Relaxed structures from a DFT study of these cases:
- H2 adsorbed on a full inhibitor layer of (dimethylamino)trimethylsilane (bound by SiMe3(NMe2) + H* → SiC3H9* + C2H7N; 2.7 per nm²) on amorphous MoO3 with 4.1 OH per nm² (a model of molybdenum's native oxide)
- the reaction C3H9OSi* + H2 → C3H10OSi + H* at a full inhibitor layer of (dimethylamino)trimethylsilane (bound by SiMe3(NMe2) + H* → SiC3H9* + C2H7N; 2.7 per nm²) on amorphous MoO3 with 4.1 OH per nm² (a model of molybdenum's native oxide)
- the reaction C3H9Si* + H2 → C3H10Si + H* at a full inhibitor layer of (dimethylamino)trimethylsilane (bound by SiMe3(NMe2) + H* → SiC3H9* + C2H7N; 2.7 per nm²) on amorphous MoO3 with 4.1 OH per nm² (a model of molybdenum's native oxide)

They can include metastable forms and reference structures, such as a clean host or a free molecule. Learned potentials proposed many of the starting structures, and made any amorphous part.

A slab (C12H40Mo24O75Si4), relaxed in r2SCAN+rVV10 with the first 43 atoms held:
155
Lattice="13 0 0 -6.5 11.2583 0 0 0 30" pbc="T T F"
O -2.151 4.494 6
O -0.95 9.185 7.229
O 8.567 1.091 7.396
Mo -2.117 4.834 7.626
O -1.539 6.527 7.747
O 6.435 5.624 7.984
O 9.152 5.327 8.115
O -0.499 4.087 8.322
O 10.257 3.019 8.43
O 5.813 8.746 8.506
O 2.169 2.164 8.592
O 3.189 4.625 8.637
Mo -1.074 8.255 8.609
O 0.763 7.199 8.722
Mo 8.963 1.84 8.828
O 2.924 8.847 8.979
O 7.749 3.328 9.081
Mo 7.602 5.463 9.164
O -2.623 8.65 9.317
O 4.824 2.537 9.488
Mo 2.947 3.269 9.6
O 0.022 9.267 9.84
O 9.829 0.616 9.915
O -0.38 1.605 9.937
O 7.693 7.056 9.885
Mo 1.635 8.255 9.87
Mo -0.291 3.282 9.985
O -5.095 9.765 10.029
O 7.378 1.193 10.089
Mo 6.277 8.704 10.109
O -2.503 11.09 10.23
Mo 6.331 2.698 10.397
O 1.331 3.843 10.587
O 6.424 4.612 10.554
O -1.199 6.78 10.633
O 5.244 7.024 10.683
O 5.21 9.742 10.908
Mo -3.538 9.984 10.949
O 9.081 5.018 10.977
O -1.529 3.874 11.064
O 2.178 7.141 11.236
O 3.85 4.557 11.278
O 2.118 9.838 11.312
O 3.023 2.072 11.473
Mo 9.002 0.258 11.626
O 9.047 2.454 11.699
Mo 4.914 5.754 11.891
O -2.702 8.595 11.986
O 5.978 2.451 12.053
Mo 9.665 4.034 12.277
Mo -1.501 7.235 12.258
O 7.241 8.294 12.356
O -4.088 10.889 12.359
O 10.3 0.216 12.675
O 7.51 0.501 12.849
O 0.165 7.743 12.757
O 0.794 1.898 13.038
O -2.136 5.756 12.955
Mo 2.721 1.666 13.133
O 6.082 5.065 13.092
O 3.933 6.701 13.071
Mo 2.003 7.193 13.199
O 11.101 3.055 13.432
O 4.527 0.84 13.59
O 8.603 4.413 13.605
Mo 6.256 1.165 13.997
O 3.138 3.074 13.955
O 1.553 5.81 14.045
Mo 7.116 8.404 14.085
Mo -0.544 2.274 14.268
O 2.273 8.499 14.278
O -1.801 8.071 14.483
O 5.732 9.403 14.51
O 6.607 2.835 14.641
O 6.983 6.75 14.76
Mo 6.759 4.763 14.927
O -4.439 9.103 14.852
H 2.869 9.759 14.95
O 2.114 0.678 14.971
O 11.989 0.826 15.128
O 6.524 0.204 15.348
O 0.131 3.372 15.387
O 3.357 10.529 15.369
H -0.646 4.833 15.801
O 5.352 4.862 15.823
O -2.559 10.29 15.938
Mo -2.473 8.374 16.03
O 10.265 3.277 16.128
O -1.265 5.517 16.145
O 8.038 4.75 16.172
H 1.847 7.573 16.176
O -3.464 6.895 16.275
Mo 4.928 10.321 16.269
Mo -4.308 10.877 16.375
H 2.578 3.647 16.465
Mo 10.029 4.888 16.634
O -6.058 10.492 16.611
H 5.215 2.247 16.737
H 1.188 6.043 16.774
O 4.74 8.77 16.879
C 1.55 7.026 17.068
O -1.108 8.22 17.203
H 6.608 7.318 17.254
H 8.777 1.882 17.475
O -3.942 9.167 17.515
H 1.026 10.273 17.464
C 2.56 3.676 17.556
O 11.062 0.074 17.733
O 2.521 0.816 17.694
H 2.452 6.894 17.675
C 5.115 2.027 17.801
H -0.816 2.844 17.826
H 1.527 3.812 17.878
H 3.136 4.554 17.862
H 5.536 1.037 17.981
Si 0.336 7.984 18.066
C 7.02 7.15 18.248
Si 3.337 2.179 18.305
H 5.722 2.764 18.336
O 10.015 4.85 18.327
H 7.505 6.173 18.25
C 1.011 9.687 18.388
C 8.953 1.787 18.546
H 2.043 9.6 18.74
C -0.93 2.439 18.832
Si -4.786 8.47 18.792
Si 10.68 1.211 18.917
H 6.175 7.112 18.942
H 8.237 1.07 18.951
H 8.773 2.759 19.009
H -2.196 10.267 19.041
H -0.003 1.923 19.096
H 0.439 10.237 19.135
H 6.506 10.26 19.132
H -0.63 6.134 19.376
H -1.079 3.27 19.525
H -2.912 6.986 19.454
C -0.092 7.055 19.616
H -1.861 10.574 19.63
C -5.663 9.845 19.701
H -4.976 10.66 19.945
C -3.557 7.704 19.959
C 3.093 2.124 20.148
H 0.838 6.776 20.121
H -0.699 7.631 20.314
H 2.032 2.152 20.406
H -2.939 8.449 20.46
H 3.55 10.712 20.548
C 10.687 0.341 20.564
H 3.531 1.234 20.6
H 3.564 2.999 20.603
H 6.939 9.452 20.641
H -4.109 7.152 20.726
H 11.687 0.041 20.876
H 10.284 1.017 21.325

A slab (C12H40Mo24O75Si4), relaxed in r2SCAN+rVV10 with the first 43 atoms held:
155
Lattice="13 0 0 -6.5 11.2583 0 0 0 30" pbc="T T F"
O -2.151 4.494 6
O -0.95 9.185 7.229
O 8.567 1.091 7.396
Mo -2.117 4.834 7.626
O -1.539 6.527 7.747
O 6.435 5.624 7.984
O 9.152 5.327 8.115
O -0.499 4.087 8.322
O 10.257 3.019 8.43
O 5.813 8.746 8.506
O 2.169 2.164 8.592
O 3.189 4.625 8.637
Mo -1.074 8.255 8.609
O 0.763 7.199 8.722
Mo 8.963 1.84 8.828
O 2.924 8.847 8.979
O 7.749 3.328 9.081
Mo 7.602 5.463 9.164
O -2.623 8.65 9.317
O 4.824 2.537 9.488
Mo 2.947 3.269 9.6
O 0.022 9.267 9.84
O 9.829 0.616 9.915
O -0.38 1.605 9.937
O 7.693 7.056 9.885
Mo 1.635 8.255 9.87
Mo -0.291 3.282 9.985
O -5.095 9.765 10.029
O 7.378 1.193 10.089
Mo 6.277 8.704 10.109
O -2.503 11.09 10.23
Mo 6.331 2.698 10.397
O 1.331 3.843 10.587
O 6.424 4.612 10.554
O -1.199 6.78 10.633
O 5.244 7.024 10.683
O 5.21 9.742 10.908
Mo -3.538 9.984 10.949
O 9.081 5.018 10.977
O -1.529 3.874 11.064
O 2.178 7.141 11.236
O 3.85 4.557 11.278
O 2.118 9.838 11.312
O 3.023 2.075 11.476
Mo 8.998 0.259 11.624
O 9.042 2.455 11.696
Mo 4.915 5.754 11.891
O -2.703 8.595 11.985
O 5.976 2.45 12.052
Mo 9.665 4.031 12.275
Mo -1.5 7.238 12.258
O 7.236 8.292 12.355
O -4.089 10.889 12.359
O 10.296 0.22 12.672
O 7.505 0.499 12.845
O 0.167 7.745 12.758
O 0.79 1.896 13.033
O -2.133 5.76 12.956
Mo 2.717 1.667 13.134
O 6.082 5.063 13.092
O 3.933 6.699 13.071
Mo 2.002 7.184 13.201
O 11.099 3.054 13.428
O 4.524 0.842 13.593
O 8.606 4.413 13.605
Mo 6.254 1.164 13.995
O 3.132 3.073 13.961
O 1.548 5.794 14.033
Mo 7.112 8.401 14.084
Mo -0.547 2.271 14.265
O 2.267 8.477 14.297
O -1.804 8.085 14.478
O 5.723 9.395 14.509
O 6.609 2.833 14.639
O 6.984 6.747 14.759
O -4.445 9.107 14.849
Mo 6.76 4.76 14.927
H 2.86 9.751 14.948
O 2.102 0.679 14.971
O 11.983 0.822 15.121
O 6.522 0.199 15.343
O 0.131 3.367 15.383
O 3.349 10.528 15.354
H -0.647 4.846 15.758
O 5.356 4.859 15.826
O -2.571 10.297 15.941
Mo -2.48 8.381 16.024
O 10.276 3.279 16.12
O -1.272 5.531 16.09
O 8.043 4.747 16.17
H 1.811 7.494 16.177
O -3.469 6.9 16.263
Mo 4.915 10.321 16.264
Mo -4.323 10.876 16.374
H 2.558 3.655 16.494
Mo 10.037 4.894 16.614
O 6.928 10.487 16.608
H 5.168 2.244 16.695
H 1.135 6.009 16.862
O 4.717 8.773 16.879
C 1.519 6.998 17.1
H 6.572 7.329 17.247
O -1.117 8.23 17.2
H 1.061 10.277 17.363
H 8.771 1.899 17.473
O -3.955 9.165 17.512
C 2.554 3.672 17.587
O 11.047 0.081 17.723
O 2.497 0.812 17.698
H 2.428 6.882 17.7
C 5.098 2.001 17.757
H -0.806 2.843 17.807
H 5.51 1.002 17.901
H 1.525 3.806 17.923
H 3.136 4.545 17.895
Si 0.331 8.024 18.062
H 7.497 6.171 18.201
C 7.004 7.144 18.228
Si 3.334 2.163 18.305
H 5.73 2.718 18.288
O 10.048 4.869 18.307
C 1.029 9.729 18.308
C 8.957 1.817 18.544
H 2.056 9.644 18.676
C -0.918 2.438 18.813
Si -4.806 8.463 18.782
Si 10.681 1.224 18.906
H 6.173 7.084 18.937
H 8.235 1.115 18.965
H 8.794 2.799 18.994
H -2.199 10.238 19.04
H 0.457 10.318 19.026
H 0.005 1.91 19.07
H 6.471 10.238 19.125
H -1.053 3.268 19.509
H -0.618 6.24 19.477
H -2.921 6.995 19.451
H -1.831 10.531 19.616
C -0.098 7.183 19.662
C 7.309 9.833 19.691
H -5.012 10.655 19.93
C -3.586 7.694 19.956
C 3.126 2.085 20.152
H 0.831 6.953 20.193
H -0.721 7.793 20.315
H 2.072 2.144 20.432
H -2.989 8.439 20.482
H 3.548 10.73 20.541
C 10.686 0.358 20.556
H 3.542 1.171 20.578
H 3.638 2.933 20.614
H 6.919 9.438 20.634
H 8.857 7.12 20.703
H 11.685 0.058 20.869
H 10.283 1.037 21.314

A slab (C12H38Mo24O75Si4), relaxed in r2SCAN+rVV10 with the first 43 atoms held:
153
Lattice="13 0 0 -6.5 11.2583 0 0 0 30" pbc="T T F"
O -2.151 4.494 6
O -0.95 9.185 7.229
O 8.567 1.091 7.396
Mo -2.117 4.834 7.626
O -1.539 6.527 7.747
O 6.435 5.624 7.984
O 9.152 5.327 8.115
O -0.499 4.087 8.322
O 10.257 3.019 8.43
O 5.813 8.746 8.506
O 2.169 2.164 8.592
O 3.189 4.625 8.637
Mo -1.074 8.255 8.609
O 0.763 7.199 8.722
Mo 8.963 1.84 8.828
O 2.924 8.847 8.979
O 7.749 3.328 9.081
Mo 7.602 5.463 9.164
O -2.623 8.65 9.317
O 4.824 2.537 9.488
Mo 2.947 3.269 9.6
O 0.022 9.267 9.84
O 9.829 0.616 9.915
O -0.38 1.605 9.937
O 7.693 7.056 9.885
Mo 1.635 8.255 9.87
Mo -0.291 3.282 9.985
O -5.095 9.765 10.029
O 7.378 1.193 10.089
Mo 6.277 8.704 10.109
O -2.503 11.09 10.23
Mo 6.331 2.698 10.397
O 1.331 3.843 10.587
O 6.424 4.612 10.554
O -1.199 6.78 10.633
O 5.244 7.024 10.683
O 5.21 9.742 10.908
Mo -3.538 9.984 10.949
O 9.081 5.018 10.977
O -1.529 3.874 11.064
O 2.178 7.141 11.236
O 3.85 4.557 11.278
O 2.118 9.838 11.312
O 3.025 2.072 11.469
Mo 9.002 0.257 11.626
O 9.044 2.454 11.701
Mo 4.914 5.755 11.89
O -2.701 8.595 11.988
O 5.978 2.452 12.053
Mo 9.663 4.034 12.278
Mo -1.499 7.236 12.258
O 7.234 8.283 12.358
O -4.09 10.89 12.356
O 10.297 0.213 12.679
O 7.509 0.499 12.849
O 0.168 7.746 12.754
O 0.796 1.907 13.038
O -2.13 5.757 12.959
Mo 2.725 1.674 13.13
O 6.087 5.072 13.09
O 3.934 6.701 13.071
Mo 2.011 7.215 13.2
O 11.097 3.053 13.432
O 4.528 0.846 13.591
O 8.604 4.418 13.607
O 3.141 3.087 13.947
Mo 6.258 1.167 13.999
O 1.564 5.861 14.096
Mo 7.114 8.406 14.086
O 2.296 8.558 14.225
Mo -0.542 2.283 14.269
O -1.792 8.063 14.482
O 5.744 9.428 14.505
O 6.604 2.838 14.639
O 6.96 6.761 14.776
O -4.428 9.097 14.841
Mo 6.745 4.767 14.929
H 2.896 9.776 14.939
O 2.124 0.687 14.956
O 11.994 0.841 15.138
O 6.524 0.21 15.352
O 0.128 3.39 15.383
O 3.377 10.525 15.405
O 5.333 4.857 15.817
H -0.64 4.831 15.856
O -2.551 10.29 15.918
Mo -2.495 8.367 16.015
O 10.238 3.286 16.125
O 8.017 4.754 16.178
O -1.255 5.505 16.227
O -3.485 6.882 16.242
H 1.817 8.06 16.314
Mo 4.958 10.325 16.284
Mo -4.286 10.892 16.363
H 2.611 3.691 16.484
Mo 10.013 4.894 16.645
H 1.39 6.375 16.631
O -6.037 10.517 16.604
H 5.256 2.209 16.761
O 4.812 8.768 16.889
C 1.597 7.339 17.098
O -1.167 8.181 17.221
H 6.624 7.283 17.417
H 8.79 1.855 17.503
O -3.951 9.174 17.486
C 2.58 3.709 17.576
O 2.541 0.838 17.675
H 2.501 7.234 17.706
O 11.096 0.069 17.755
C 5.13 2.015 17.828
H -0.833 2.882 17.813
H 1.541 3.839 17.884
H 3.15 4.585 17.898
H 5.518 1.016 18.035
H 0.751 10.291 18.077
Si 0.211 7.905 18.17
Si 3.349 2.195 18.307
O 9.959 4.846 18.338
H 5.748 2.743 18.361
H 7.63 6.178 18.359
C 7.109 7.136 18.382
C 8.972 1.751 18.573
C -0.918 2.463 18.816
Si -4.726 8.518 18.821
Si 10.714 1.214 18.93
C 0.568 9.583 18.89
H 8.275 1.013 18.975
H 0.022 1.954 19.049
H 8.768 2.713 19.048
H -0.731 5.785 19.002
H 6.316 7.073 19.133
H 6.505 10.245 19.142
C -0.168 6.609 19.447
H -1.056 3.282 19.525
H -2.868 7.036 19.48
H 1.461 9.552 19.52
H -0.262 9.959 19.494
C -5.63 9.892 19.703
H 0.783 6.203 19.806
C -3.382 7.881 19.938
H -4.977 10.747 19.895
C 3.107 2.079 20.147
H -2.649 8.658 20.171
H -0.727 6.983 20.304
H 2.049 2.111 20.417
C 10.758 0.366 20.589
H 3.536 1.159 20.551
H 3.6 2.921 20.641
H 3.681 10.697 20.575
H 7.014 9.52 20.667
H 11.772 0.133 20.912
H -3.812 7.529 20.88
H 10.305 1.022 21.338

A slab (C9H30Mo24O75Si3), relaxed in r2SCAN+rVV10 with the first 43 atoms held:
141
Lattice="13 0 0 -6.5 11.2583 0 0 0 30" pbc="T T F"
O -2.151 4.494 6
O -0.95 9.185 7.229
O 8.567 1.091 7.396
Mo -2.117 4.834 7.626
O -1.539 6.527 7.747
O 6.435 5.624 7.984
O 9.152 5.327 8.115
O -0.499 4.087 8.322
O 10.257 3.019 8.43
O 5.813 8.746 8.506
O 2.169 2.164 8.592
O 3.189 4.625 8.637
Mo -1.074 8.255 8.609
O 0.763 7.199 8.722
Mo 8.963 1.84 8.828
O 2.924 8.847 8.979
O 7.749 3.328 9.081
Mo 7.602 5.463 9.164
O -2.623 8.65 9.317
O 4.824 2.537 9.488
Mo 2.947 3.269 9.6
O 0.022 9.267 9.84
O 9.829 0.616 9.915
O -0.38 1.605 9.937
O 7.693 7.056 9.885
Mo 1.635 8.255 9.87
Mo -0.291 3.282 9.985
O -5.095 9.765 10.029
O 7.378 1.193 10.089
Mo 6.277 8.704 10.109
O -2.503 11.09 10.23
Mo 6.331 2.698 10.397
O 1.331 3.843 10.587
O 6.424 4.612 10.554
O -1.199 6.78 10.633
O 5.244 7.024 10.683
O 5.21 9.742 10.908
Mo -3.538 9.984 10.949
O 9.081 5.018 10.977
O -1.529 3.874 11.064
O 2.178 7.141 11.236
O 3.85 4.557 11.278
O 2.118 9.838 11.312
O 3.029 2.069 11.45
Mo 9.004 0.256 11.626
O 9.049 2.454 11.705
Mo 4.913 5.755 11.89
O -2.718 8.583 11.969
O 5.98 2.453 12.053
Mo 9.661 4.035 12.282
Mo -1.501 7.236 12.258
O 7.219 8.285 12.388
O -4.088 10.892 12.36
O 10.296 0.209 12.682
O 7.508 0.495 12.844
O 0.172 7.733 12.752
O 0.808 1.925 13.03
O -2.13 5.757 12.957
Mo 2.732 1.684 13.115
O 6.092 5.075 13.085
O 3.928 6.691 13.074
Mo 1.995 7.164 13.207
O 11.094 3.068 13.455
O 4.527 0.836 13.573
O 8.602 4.414 13.613
O 3.171 3.096 13.919
Mo 6.254 1.155 13.99
O 1.539 5.767 14.029
Mo 7.11 8.392 14.115
Mo -0.545 2.263 14.26
O 2.264 8.443 14.317
O -1.806 8.099 14.395
O 5.728 9.383 14.549
O 6.595 2.824 14.642
O 6.961 6.75 14.782
Mo 6.724 4.747 14.932
O -4.428 9.106 14.88
O 2.142 0.736 14.965
H 2.899 9.663 14.994
O 11.967 0.792 15.059
O 6.514 0.192 15.34
O 0.103 3.319 15.435
O 3.372 10.42 15.455
O 5.293 4.849 15.787
H -0.674 4.76 15.903
Mo -2.543 8.363 15.923
O -2.549 10.311 15.893
O -3.481 6.851 16.119
O 10.151 3.257 16.227
O 7.967 4.754 16.2
O -1.278 5.448 16.264
Mo 4.972 10.326 16.315
Mo -4.274 10.916 16.349
H 2.669 3.591 16.46
H 1.833 7.834 16.458
O -6.025 10.575 16.585
Mo 9.971 4.89 16.681
H 5.318 2.154 16.769
H 1.212 6.22 16.817
O 4.902 8.811 17.029
O -1.222 8.205 17.142
C 1.484 7.18 17.257
O -4.007 9.105 17.447
C 2.645 3.643 17.551
O 11.114 0.181 17.701
O 2.595 0.781 17.724
C 5.194 1.972 17.837
H 3.222 4.526 17.84
H -0.833 2.989 17.919
H 1.609 3.788 17.862
H 2.325 7.02 17.938
H 0.792 10.289 17.924
H 5.6 0.982 18.056
H 8.927 2.149 18.096
Si 0.085 7.946 18.183
Si 3.416 2.151 18.322
H -3.522 9.276 18.264
H 5.801 2.715 18.363
O 9.902 4.911 18.37
C 0.54 9.651 18.776
H 0.247 2 18.904
C -0.739 2.47 18.874
Si 10.962 1.159 19.057
C 9.207 1.758 19.075
H -0.867 5.89 19.142
H 8.526 0.945 19.332
H -0.27 10.126 19.334
H 1.415 9.603 19.43
C -0.552 6.856 19.543
H -0.798 3.21 19.676
H 9.084 2.561 19.805
H -1.408 7.295 20.061
C 3.186 2.069 20.165
H 0.235 6.68 20.282
H 2.131 2.106 20.443
C 11.33 0.067 20.52
H 5.841 10.917 20.462
H 3.617 1.155 20.58
H 3.686 2.917 20.641
H 4.132 10.487 20.573
H 11.247 0.63 21.453

A slab (C9H30Mo24O75Si3), relaxed in r2SCAN+rVV10 with the first 43 atoms held:
141
Lattice="13 0 0 -6.5 11.2583 0 0 0 30" pbc="T T F"
O -2.15 4.494 6
O -0.95 9.185 7.229
O 8.567 1.091 7.396
Mo -2.117 4.834 7.626
O -1.539 6.527 7.747
O 6.435 5.624 7.984
O 9.152 5.327 8.115
O -0.499 4.086 8.322
O 10.257 3.019 8.43
O 5.812 8.746 8.506
O 2.169 2.164 8.592
O 3.189 4.625 8.637
Mo -1.074 8.255 8.609
O 0.763 7.199 8.722
Mo 8.962 1.84 8.828
O 2.924 8.847 8.979
O 7.749 3.328 9.081
Mo 7.602 5.463 9.164
O -2.623 8.65 9.317
O 4.824 2.537 9.488
Mo 2.947 3.269 9.6
O 0.022 9.267 9.84
O 9.829 0.616 9.915
O -0.38 1.605 9.937
O 7.693 7.056 9.885
Mo 1.635 8.255 9.87
Mo -0.29 3.282 9.985
O -5.095 9.765 10.029
O 7.378 1.193 10.089
Mo 6.277 8.704 10.109
O -2.503 11.09 10.23
Mo 6.331 2.698 10.397
O 1.331 3.843 10.587
O 6.424 4.612 10.554
O -1.199 6.78 10.633
O 5.244 7.024 10.683
O 5.21 9.742 10.908
Mo -3.538 9.984 10.949
O 9.081 5.018 10.977
O -1.529 3.874 11.064
O 2.178 7.141 11.236
O 3.85 4.557 11.278
O 2.118 9.838 11.312
O 3.031 2.07 11.455
Mo 9.007 0.255 11.627
O 9.057 2.453 11.705
Mo 4.911 5.757 11.889
O -2.716 8.583 11.969
O 5.98 2.456 12.054
Mo 9.667 4.036 12.28
Mo -1.505 7.233 12.258
O 7.223 8.286 12.346
O -4.089 10.896 12.355
O 10.296 0.206 12.686
O 7.512 0.502 12.845
O 0.167 7.738 12.756
O 0.812 1.935 13.034
O -2.127 5.748 12.951
Mo 2.736 1.683 13.12
O 6.099 5.087 13.082
O 3.923 6.69 13.074
Mo 1.987 7.159 13.207
O 11.098 3.058 13.467
O 4.535 0.835 13.578
O 8.608 4.413 13.612
O 3.18 3.093 13.925
Mo 6.26 1.168 13.991
O 1.532 5.755 14.017
Mo 7.145 8.399 14.077
Mo -0.538 2.258 14.269
O 2.26 8.429 14.328
O -1.831 8.061 14.41
O 6.594 2.844 14.638
O 5.77 9.393 14.55
O 7.012 6.758 14.767
O -4.391 9.105 14.801
O 2.149 0.715 14.949
Mo 6.743 4.765 14.922
H 2.913 9.626 15.002
O 11.997 0.774 15.067
O 6.529 0.213 15.345
O 0.107 3.313 15.446
O 3.397 10.376 15.469
O 5.315 4.886 15.779
H -0.681 4.744 15.932
Mo -2.503 8.356 15.963
O -2.521 10.304 15.953
O 7.987 4.759 16.199
O -3.468 6.871 16.241
O 10.159 3.228 16.262
O -1.288 5.429 16.293
Mo 5.006 10.312 16.303
Mo -4.236 10.94 16.365
H 2.692 3.679 16.474
H 1.969 7.879 16.562
O -5.974 10.556 16.626
Mo 9.968 4.858 16.719
H 5.352 2.234 16.757
H 1.306 6.263 16.826
O 4.98 8.8 17.035
O -1.119 8.194 17.097
C 1.573 7.2 17.317
O -3.933 9.148 17.416
C 2.687 3.723 17.566
H -4.707 8.6 17.59
O 11.148 0.173 17.684
O 2.614 0.866 17.688
C 5.227 2.024 17.82
H 1.658 3.875 17.895
H 3.277 4.599 17.851
H 5.614 1.022 18.012
H -0.809 2.997 17.968
H 2.377 6.995 18.03
H 0.835 10.298 17.98
H 9.007 2.156 18.243
Si 0.135 7.95 18.201
Si 3.45 2.214 18.309
H 5.847 2.743 18.363
O 9.888 4.865 18.408
H 0.333 1.957 18.819
C 0.541 9.658 18.816
C -0.652 2.425 18.883
Si 11.062 1.104 19.079
H -0.808 5.869 19.119
C 9.311 1.705 19.188
H -0.311 10.119 19.321
H 8.632 0.88 19.412
C -0.548 6.848 19.527
H 1.373 9.619 19.524
H -0.655 3.118 19.728
H 9.212 2.462 19.969
H -1.448 7.269 19.98
C 3.221 2.098 20.15
H 0.194 6.704 20.317
H 2.169 2.166 20.432
H 6.009 10.828 20.371
H 3.619 1.157 20.537
H 4.311 10.366 20.522
C 4.994 11.217 20.481
H 3.753 2.914 20.645
H 11.437 0.479 21.441
